Relaxed surfaces of SiC2 (P42/mmc)

Miller indices refer to the conventional cell with roughly a = 3.1 Å, c = 7.1 Å. A slab's termination, or an adsorbate's site, needn't be the most stable one. Unless it was free, the lattice is the bulk crystal's, which may come from another functional.

A (101) slab (20 C and 10 Si atoms), relaxed in r2SCAN:
30
Lattice="3.1654 0 0 0 7.5464 0 0 0 26.6506" pbc="T T F"
Si 0 5.247 6.705
C 1.583 6.134 7.135
C 0 3.628 7.415
C 1.583 7.418 7.652
C 0 2.536 8.078
Si 0 0.653 8.268
Si 0 3.365 9.81
C 1.583 4.336 10.106
C 0 0.595 10.173
C 1.583 5.582 10.661
C 0 1.779 10.838
Si 0 6.515 11.11
Si 0 1.994 12.694
C 0 6.739 12.998
C 1.583 2.925 13.09
C 1.583 4.201 13.56
C 0 0.387 13.652
Si 0 5.132 13.957
Si 0 0.611 15.541
C 0 5.348 15.813
C 1.583 1.545 15.989
C 1.583 2.791 16.544
C 0 6.531 16.478
Si 0 3.761 16.841
Si 0 6.473 18.383
C 0 4.59 18.573
C 1.583 7.254 18.999
C 0 3.498 19.236
C 1.583 0.992 19.516
Si 0 1.879 19.946
